Relaxed structures from a DFT study of gaseous AlCpCl; name: chloro(cyclopentadienyl)aluminium

They can include metastable forms and fragments. An ion may have rearranged or come apart. Learned potentials proposed many of the starting structures.

The neutral form of AlCpCl (1 Al, 5 C, 1 Cl and 5 H atoms, doublet), relaxed in ωB97X-D3(BJ):
12
pbc="F F F"
Al -0.326 -0.095 -1.444
C 0.93 -0.573 0.292
C 0.923 0.84 0.172
C -0.391 1.297 0.467
C -1.199 0.176 0.717
C -0.391 -0.991 0.59
H 1.773 -1.222 0.111
H 1.775 1.458 -0.069
H -0.724 2.323 0.428
H -2.26 0.187 0.915
H -0.718 -2.012 0.722
Cl 0.609 -1.389 -2.9

The cation of AlCpCl (1 Al, 5 C, 1 Cl and 5 H atoms, charge +1, singlet), relaxed in ωB97X-D3(BJ):
12
pbc="F F F"
Al 0.099 -0.422 -1.185
C -0.207 -0.985 0.822
C 1.052 -0.322 0.69
C 0.808 0.998 0.199
C -0.602 1.151 0.028
C -1.23 -0.074 0.412
H -0.359 -1.999 1.164
H 2.021 -0.748 0.915
H 1.559 1.746 -0.013
H -1.106 2.036 -0.337
H -2.291 -0.279 0.39
Cl 0.257 -1.099 -3.084

The anion of AlCpCl (1 Al, 5 C, 1 Cl and 5 H atoms, charge -1, singlet), relaxed in ωB97X-D3(BJ):
12
pbc="F F F"
Al -0.303 -0.201 -1.976
C 0.977 -0.371 0.165
C 0.889 1.032 0.332
C -0.434 1.35 0.69
C -1.177 0.158 0.741
C -0.313 -0.917 0.422
H 1.864 -0.938 -0.082
H 1.697 1.737 0.18
H -0.829 2.349 0.829
H -2.234 0.073 0.96
H -0.568 -1.968 0.403
Cl 0.431 -2.305 -2.663
